Relaxed structures from a DFT study of Ge on Si's site at the 30° Shockley partial in Si (Fd-3m)

They can include metastable forms and reference structures, such as a clean host or a free molecule. Learned potentials proposed many of the starting structures, and made any amorphous part.

The defect in the dipole's cell (GeSi575, charge -2), relaxed in r2SCAN:
576
Lattice="20.5541 -18.8822 0.9265 19.5229 18.8822 -0.7957 0 0 15.3992" pbc="T T T"
Si 11.989 9.028 -0.32
Si 27.565 9.825 -0.265
Si 16.494 5.888 -0.157
Si 25.377 6.672 -0.182
Si 25.359 9.02 -0.188
Si 14.229 9.81 -0.207
Si 14.254 12.177 -0.184
Si 21.013 2.741 -0.054
Si 16.548 3.532 -0.089
Si 23.22 3.531 -0.08
Si 23.166 5.884 -0.133
Si 18.72 6.668 -0.131
Si 18.702 9.024 -0.145
Si 20.926 9.806 -0.14
Si 20.936 12.163 -0.108
Si 23.157 12.948 -0.133
Si 16.497 12.953 -0.12
Si 23.194 15.304 -0.064
Si 16.557 15.312 -0.044
Si 18.8 16.106 -0.017
Si 12.385 -0.414 0.15
Si 18.916 -0.4 0.083
Si 14.556 0.388 0.076
Si 21.119 0.387 0.06
Si 16.848 -3.539 0.215
Si 19.055 -2.752 0.188
Si 12.43 -2.78 0.276
Si 25.759 -2.744 0.256
Si 28.087 -6.661 0.406
Si 10.29 -6.034 0.44
Si 10.29 -3.725 0.443
Si 30.322 -3.445 0.445
Si 30.322 -5.836 0.506
Si 8.05 -6.726 0.558
Si 5.879 -2.775 0.675
Si 32.593 -2.715 0.824
Si 5.955 -0.394 0.854
Si 3.791 0.408 0.945
Si 39.554 -0.408 1.069
Si 37.364 0.398 1.121
Si 4.068 2.763 1.168
Si 6.337 3.528 1.25
Si 32.817 -0.373 1.276
Si 6.382 5.893 1.326
Si 33.113 3.609 1.431
Si 33.134 5.948 1.479
Si 8.63 6.648 1.521
Si 30.903 2.877 1.649
Si 28.695 6.721 1.608
Si 28.687 9.059 1.632
Si 10.875 9.841 1.579
Si 9.191 -0.624 1.724
Si 10.952 2.692 1.681
Si 13.133 5.878 1.678
Si 26.499 5.899 1.731
Si 15.352 9.03 1.731
Si 24.25 9.799 1.747
Si 24.342 2.746 1.844
Si 13.175 3.516 1.762
Si 26.541 3.546 1.781
Si 19.836 5.881 1.802
Si 15.363 6.668 1.753
Si 22.054 6.665 1.793
Si 22.033 9.017 1.782
Si 17.585 9.81 1.777
Si 24.253 12.148 1.774
Si 17.603 12.169 1.808
Si 19.833 12.953 1.826
Si 28.824 -0.377 1.938
Si 24.47 0.393 1.937
Si 17.675 2.742 1.858
Si 19.892 3.527 1.861
Si 19.886 15.31 1.9
Si 22.112 16.106 1.885
Si 15.601 -0.403 2.048
Si 22.267 -0.401 1.977
Si 11.252 0.367 2.047
Si 17.805 0.391 2.007
Si 17.966 -16.115 2.097
Si 20.192 -15.32 2.082
Si 20.184 -3.537 2.121
Si 15.734 -2.755 2.139
Si 22.4 -2.753 2.125
Si 20.244 -12.963 2.156
Si 15.823 -12.157 2.207
Si 22.474 -12.179 2.174
Si 15.826 -9.808 2.235
Si 22.492 -9.82 2.205
Si 18.043 -9.027 2.2
Si 18.022 -6.675 2.19
Si 24.713 -6.679 2.23
Si 20.24 -5.891 2.18
Si 13.535 -3.554 2.202
Si 26.901 -3.527 2.221
Si 24.725 -9.041 2.252
Si 13.576 -5.907 2.251
Si 26.943 -5.889 2.305
Si 9.174 -2.885 2.334
Si 29.124 -2.703 2.303
Si 30.885 0.616 2.256
Si 29.201 -9.852 2.404
Si 11.388 -9.063 2.351
Si 11.379 -6.725 2.377
Si 31.446 -6.66 2.463
Si 6.942 -5.957 2.502
Si 6.964 -3.618 2.55
Si 33.695 -5.904 2.657
Si 33.739 -3.539 2.732
Si 7.26 0.363 2.703
Si 36.008 -2.773 2.814
Si 2.72 -0.408 2.863
Si 0.529 0.398 2.914
Si 36.287 -0.418 3.037
Si 34.121 0.385 3.126
Si 7.483 2.704 3.158
Si 34.198 2.766 3.306
Si 32.027 6.717 3.423
Si 9.754 3.433 3.54
Si 29.787 3.717 3.54
Si 9.755 5.824 3.478
Si 29.785 6.026 3.542
Si 11.989 9.029 3.531
Si 11.989 6.649 3.578
Si 14.227 9.815 3.645
Si 27.579 9.812 3.585
Si 14.316 2.733 3.727
Si 27.646 2.772 3.707
Si 16.489 5.883 3.693
Si 23.175 5.884 3.715
Si 18.715 6.666 3.72
Si 25.386 6.675 3.665
Si 18.701 9.023 3.704
Si 25.365 9.025 3.661
Si 20.925 9.807 3.71
Si 14.248 12.185 3.67
Si 20.942 12.165 3.739
Si 23.165 12.95 3.715
Si 16.491 12.955 3.736
Si 27.691 0.405 3.834
Si 21.02 2.742 3.794
Si 16.541 3.525 3.763
Si 23.228 3.53 3.768
Si 16.544 15.315 3.814
Si 23.215 15.307 3.782
Si 18.786 16.106 3.839
Si 18.955 -0.397 3.923
Si 25.519 -0.398 3.907
Si 21.158 0.39 3.9
Si 21.278 -16.116 3.999
Si 16.883 -15.314 4.045
Si 23.521 -15.323 4.026
Si 19.063 -2.751 4.036
Si 14.446 0.385 3.956
Si 16.92 -12.957 4.114
Si 23.581 -12.964 4.102
Si 19.14 -12.173 4.09
Si 19.151 -9.816 4.122
Si 21.375 -9.034 4.127
Si 21.357 -6.678 4.113
Si 16.91 -5.893 4.116
Si 23.582 -5.898 4.14
Si 16.856 -3.541 4.063
Si 23.528 -3.542 4.071
Si 12.423 -2.776 4.133
Si 25.747 -2.744 4.11
Si 12.234 -0.431 4.055
Si 25.823 -12.189 4.168
Si 12.511 -9.833 4.247
Si 25.848 -9.822 4.19
Si 14.717 -9.029 4.17
Si 14.699 -6.681 4.164
Si 28.088 -9.039 4.303
Si 28.092 -6.66 4.254
Si 10.247 -5.914 4.298
Si 10.231 -3.553 4.308
Si 30.339 -3.452 4.287
Si 8.047 -6.724 4.41
Si 30.329 -5.84 4.351
Si 5.919 -2.794 4.518
Si 6.136 -0.432 4.642
Si 32.624 -2.732 4.654
Si 3.928 0.39 4.749
Si 30.928 0.611 4.714
Si 32.981 -0.402 5.023
Si 39.492 -0.408 4.957
Si 37.299 0.396 5.021
Si 4.088 2.755 5.007
Si 6.351 3.518 5.083
Si 6.39 5.886 5.167
Si 33.13 3.614 5.252
Si 33.14 5.952 5.325
Si 30.929 2.864 5.369
Si 8.635 6.647 5.366
Si 10.875 9.843 5.43
Si 10.925 2.678 5.547
Si 13.124 5.868 5.531
Si 28.692 6.724 5.503
Si 28.687 9.06 5.505
Si 13.159 3.501 5.617
Si 26.534 3.549 5.632
Si 19.838 5.882 5.65
Si 26.494 5.901 5.588
Si 15.357 6.661 5.603
Si 22.055 6.664 5.639
Si 15.351 9.024 5.578
Si 22.032 9.016 5.63
Si 17.584 9.805 5.626
Si 24.249 9.797 5.596
Si 24.249 12.145 5.629
Si 28.977 -0.357 5.687
Si 17.68 2.744 5.704
Si 24.337 2.747 5.701
Si 19.895 3.528 5.708
Si 17.607 12.165 5.654
Si 19.837 12.952 5.672
Si 19.893 15.309 5.742
Si 22.122 16.106 5.725
Si 17.828 0.392 5.828
Si 24.44 0.394 5.828
Si 20.184 -15.319 5.938
Si 15.633 -0.404 5.853
Si 22.246 -0.402 5.853
Si 17.955 -16.116 5.955
Si 20.239 -12.962 6.009
Si 22.47 -12.175 6.027
Si 18.021 -6.674 6.044
Si 20.238 -5.892 6.033
Si 20.181 -3.538 5.974
Si 15.739 -2.756 5.981
Si 22.396 -2.754 5.978
Si 11.099 0.348 5.997
Si 15.828 -12.155 6.053
Si 15.827 -9.806 6.085
Si 22.492 -9.815 6.056
Si 18.044 -9.026 6.052
Si 24.726 -9.035 6.104
Si 24.72 -6.672 6.079
Si 13.582 -5.91 6.094
Si 13.541 -3.558 6.051
Si 26.917 -3.511 6.066
Si 29.152 -2.687 6.136
Si 11.388 -9.067 6.176
Si 11.383 -6.73 6.177
Si 26.953 -5.878 6.152
Si 29.202 -9.853 6.252
Si 31.442 -6.658 6.317
Si 9.147 -2.872 6.313
Si 6.936 -5.959 6.357
Si 6.946 -3.622 6.43
Si 33.687 -5.897 6.515
Si 33.726 -3.528 6.598
Si 35.99 -2.765 6.674
Si 2.78 -0.406 6.659
Si 0.587 0.398 6.722
Si 7.096 0.392 6.657
Si 36.153 -0.4 6.931
Si 9.148 -0.62 6.969
Si 33.946 0.422 7.036
Si 7.453 2.722 7.028
Si 34.158 2.784 7.163
Si 9.747 5.83 7.332
Si 32.029 6.718 7.271
Si 9.738 3.442 7.396
Si 29.844 3.549 7.372
Si 29.828 5.909 7.382
Si 11.985 6.65 7.428
Si 11.989 9.028 7.38
Si 27.565 9.826 7.434
Si 27.653 2.767 7.549
Si 16.494 5.888 7.542
Si 25.377 6.671 7.518
Si 25.359 9.02 7.512
Si 14.229 9.81 7.491
Si 14.254 12.177 7.513
Si 27.839 0.421 7.626
Si 14.329 2.734 7.573
Si 21.013 2.741 7.646
Si 16.548 3.532 7.611
Si 23.22 3.532 7.62
Si 23.166 5.884 7.566
Si 18.719 6.668 7.569
Si 18.701 9.024 7.555
Si 20.926 9.807 7.56
Si 20.936 12.163 7.591
Si 23.157 12.948 7.567
Si 16.497 12.953 7.579
Si 23.194 15.304 7.636
Si 25.627 -0.395 7.725
Si 16.557 15.312 7.655
Si 18.8 16.106 7.681
Si 21.292 -16.116 7.842
Si 12.385 -0.414 7.85
Si 18.915 -0.4 7.783
Si 14.556 0.388 7.776
Si 21.118 0.387 7.759
Si 16.862 -15.317 7.899
Si 23.533 -15.325 7.867
Si 23.586 -12.965 7.946
Si 19.135 -12.174 7.942
Si 16.847 -3.54 7.915
Si 23.535 -3.536 7.919
Si 19.055 -2.752 7.888
Si 16.911 -12.959 7.966
Si 25.829 -12.195 8.012
Si 19.151 -9.817 7.972
Si 25.85 -9.826 8.038
Si 14.711 -9.033 8.021
Si 21.376 -9.033 7.978
Si 14.689 -6.684 8.017
Si 21.361 -6.676 7.962
Si 16.9 -5.893 7.967
Si 23.588 -5.894 7.989
Si 12.43 -2.78 7.976
Si 25.76 -2.743 7.955
Si 12.496 -9.818 8.097
Si 28.088 -6.66 8.105
Si 10.29 -6.034 8.14
Si 10.29 -3.725 8.143
Si 30.324 -3.443 8.143
Si 28.088 -9.04 8.151
Si 30.322 -5.834 8.205
Si 8.049 -6.725 8.258
Si 5.879 -2.775 8.375
Si 32.596 -2.715 8.524
Si 5.956 -0.394 8.553
Si 3.791 0.408 8.644
Si 39.553 -0.408 8.766
Si 37.363 0.398 8.816
Si 4.068 2.763 8.867
Si 6.337 3.528 8.95
Si 32.82 -0.373 8.973
Si 6.382 5.893 9.025
Si 33.113 3.61 9.13
Si 33.134 5.949 9.179
Si 8.63 6.649 9.22
Si 30.902 2.88 9.343
Si 28.696 6.721 9.303
Si 28.687 9.058 9.33
Si 10.875 9.842 9.279
Si 9.192 -0.624 9.424
Si 10.952 2.692 9.381
Si 13.133 5.878 9.378
Si 26.5 5.898 9.431
Si 15.352 9.031 9.43
Si 24.25 9.799 9.446
Si 24.343 2.746 9.543
Si 13.175 3.516 9.462
Si 26.542 3.545 9.481
Si 19.836 5.881 9.502
Si 15.363 6.669 9.452
Si 22.054 6.665 9.492
Si 22.033 9.017 9.482
Si 17.585 9.81 9.477
Si 24.253 12.148 9.474
Si 17.603 12.169 9.508
Si 19.833 12.953 9.526
Si 28.822 -0.378 9.633
Si 24.47 0.393 9.632
Si 17.675 2.743 9.557
Si 19.892 3.527 9.561
Si 19.886 15.31 9.6
Si 22.112 16.106 9.585
Si 15.601 -0.403 9.747
Si 22.267 -0.401 9.674
Si 11.252 0.367 9.747
Si 17.805 0.391 9.706
Si 17.965 -16.115 9.796
Si 20.191 -15.32 9.781
Si 20.183 -3.537 9.82
Si 15.734 -2.755 9.839
Si 22.4 -2.753 9.824
Si 20.244 -12.963 9.856
Si 15.823 -12.157 9.907
Si 22.474 -12.18 9.874
Si 15.826 -9.808 9.935
Si 22.492 -9.82 9.905
Si 18.043 -9.027 9.9
Si 18.022 -6.675 9.889
Si 24.713 -6.679 9.93
Si 20.24 -5.891 9.88
Si 13.535 -3.554 9.902
Si 26.901 -3.526 9.92
Si 30.883 0.618 9.926
Si 24.725 -9.041 9.952
Si 13.576 -5.907 9.951
Si 26.943 -5.888 10.005
Si 9.174 -2.885 10.034
Si 29.125 -2.703 10.001
Si 29.201 -9.852 10.103
Si 11.388 -9.063 10.05
Si 11.379 -6.725 10.076
Si 31.446 -6.659 10.162
Si 6.942 -5.957 10.202
Si 6.964 -3.618 10.25
Si 33.696 -5.906 10.355
Si 33.742 -3.543 10.43
Si 7.26 0.363 10.403
Si 36.01 -2.773 10.513
Si 2.718 -0.407 10.562
Si 0.528 0.398 10.613
Si 36.291 -0.418 10.732
Si 34.127 0.385 10.823
Si 7.483 2.704 10.857
Si 34.196 2.767 11.007
Si 32.027 6.718 11.123
Si 9.754 3.433 11.239
Si 29.785 3.721 11.236
Si 9.755 5.824 11.177
Si 29.784 6.029 11.238
Si 11.989 9.029 11.231
Si 11.989 6.65 11.277
Si 14.227 9.815 11.344
Si 27.58 9.811 11.284
Si 14.316 2.733 11.427
Si 27.647 2.769 11.407
Si 16.489 5.883 11.393
Si 23.176 5.883 11.414
Si 18.715 6.666 11.419
Si 25.387 6.675 11.364
Si 18.701 9.023 11.404
Si 25.365 9.025 11.36
Si 20.925 9.807 11.409
Si 14.248 12.184 11.37
Si 20.942 12.165 11.439
Si 16.491 12.955 11.436
Si 23.165 12.95 11.415
Si 27.684 0.401 11.53
Si 21.021 2.742 11.494
Si 16.541 3.526 11.463
Si 23.228 3.53 11.467
Si 16.544 15.315 11.514
Si 23.215 15.308 11.481
Si 18.785 16.106 11.538
Si 18.956 -0.397 11.622
Si 25.514 -0.399 11.603
Si 21.159 0.389 11.598
Si 21.278 -16.116 11.699
Si 16.882 -15.314 11.745
Si 23.521 -15.323 11.726
Si 19.063 -2.751 11.736
Si 14.446 0.385 11.656
Si 16.92 -12.957 11.814
Si 23.58 -12.964 11.802
Si 19.14 -12.173 11.79
Si 19.151 -9.816 11.821
Si 21.375 -9.035 11.827
Si 21.356 -6.679 11.813
Si 16.91 -5.893 11.815
Si 23.581 -5.899 11.84
Si 16.856 -3.541 11.762
Si 23.527 -3.543 11.77
Si 12.423 -2.776 11.833
Si 25.745 -2.745 11.809
Si 12.234 -0.431 11.755
Si 25.823 -12.189 11.868
Si 12.511 -9.832 11.946
Si 25.848 -9.822 11.89
Si 14.717 -9.029 11.869
Si 14.699 -6.68 11.864
Si 28.088 -9.039 12.002
Si 28.092 -6.66 11.954
Si 10.247 -5.914 11.997
Si 10.231 -3.553 12.007
Si 30.34 -3.45 11.987
Si 8.047 -6.725 12.109
Si 30.33 -5.838 12.051
Si 5.919 -2.794 12.217
Si 6.135 -0.432 12.342
Si 32.63 -2.742 12.355
Si 3.927 0.39 12.449
Ge 30.932 0.605 12.428
Si 33.02 -0.422 12.724
Si 39.492 -0.407 12.657
Si 37.299 0.396 12.72
Si 4.087 2.754 12.707
Si 6.351 3.518 12.783
Si 6.39 5.886 12.866
Si 33.135 3.622 12.954
Si 33.144 5.958 13.025
Si 30.93 2.899 13.074
Si 8.635 6.647 13.065
Si 10.874 9.843 13.13
Si 10.925 2.678 13.247
Si 13.124 5.868 13.23
Si 28.693 6.723 13.203
Si 28.687 9.059 13.204
Si 13.159 3.501 13.316
Si 26.534 3.548 13.331
Si 19.838 5.882 13.349
Si 26.495 5.901 13.288
Si 15.357 6.661 13.302
Si 22.055 6.664 13.338
Si 15.35 9.024 13.278
Si 22.033 9.016 13.33
Si 17.584 9.805 13.326
Si 24.249 9.797 13.296
Si 24.249 12.145 13.328
Si 28.941 -0.374 13.393
Si 17.68 2.744 13.404
Si 24.337 2.746 13.401
Si 19.895 3.528 13.408
Si 17.607 12.165 13.354
Si 19.837 12.952 13.372
Si 19.893 15.309 13.442
Si 22.122 16.106 13.425
Si 17.829 0.392 13.528
Si 24.441 0.393 13.528
Si 20.184 -15.319 13.638
Si 15.634 -0.404 13.553
Si 22.246 -0.402 13.553
Si 17.954 -16.116 13.655
Si 20.239 -12.962 13.709
Si 22.469 -12.176 13.727
Si 18.021 -6.673 13.743
Si 20.238 -5.891 13.732
Si 20.181 -3.538 13.673
Si 15.739 -2.756 13.68
Si 22.396 -2.754 13.677
Si 11.099 0.348 13.696
Si 15.83 -12.151 13.753
Si 15.829 -9.803 13.785
Si 22.491 -9.817 13.755
Si 18.045 -9.024 13.751
Si 24.725 -9.037 13.803
Si 24.717 -6.674 13.779
Si 13.582 -5.91 13.793
Si 13.542 -3.558 13.75
Si 26.912 -3.517 13.765
Si 29.146 -2.696 13.838
Si 11.389 -9.067 13.875
Si 11.383 -6.73 13.877
Si 26.95 -5.882 13.852
Si 29.202 -9.853 13.952
Si 31.442 -6.657 14.017
Si 9.147 -2.872 14.012
Si 6.936 -5.96 14.056
Si 6.946 -3.623 14.129
Si 33.688 -5.9 14.217
Si 33.728 -3.532 14.301
Si 35.991 -2.765 14.375
Si 2.779 -0.406 14.359
Si 0.586 0.398 14.423
Si 7.096 0.392 14.357
Si 36.158 -0.401 14.635
Si 9.148 -0.62 14.668
Si 33.952 0.42 14.741
Si 7.453 2.722 14.728
Si 34.159 2.784 14.863
Si 9.747 5.829 15.031
Si 32.029 6.719 14.972
Si 9.738 3.442 15.096
Si 29.842 3.553 15.08
Si 29.827 5.912 15.086
Si 11.985 6.649 15.128
Si 27.652 2.768 15.249
Si 27.832 0.422 15.334
Si 14.329 2.734 15.273
Si 25.623 -0.395 15.429
Si 21.291 -16.116 15.542
Si 16.862 -15.317 15.599
Si 23.533 -15.325 15.566
Si 23.586 -12.966 15.646
Si 19.135 -12.175 15.642
Si 23.534 -3.536 15.619
Si 16.912 -12.959 15.666
Si 25.829 -12.196 15.712
Si 19.151 -9.817 15.672
Si 25.85 -9.826 15.737
Si 14.711 -9.033 15.72
Si 21.376 -9.034 15.678
Si 14.689 -6.683 15.717
Si 21.361 -6.676 15.662
Si 16.901 -5.893 15.667
Si 23.587 -5.894 15.689
Si 12.496 -9.817 15.797
Si 28.087 -9.041 15.851
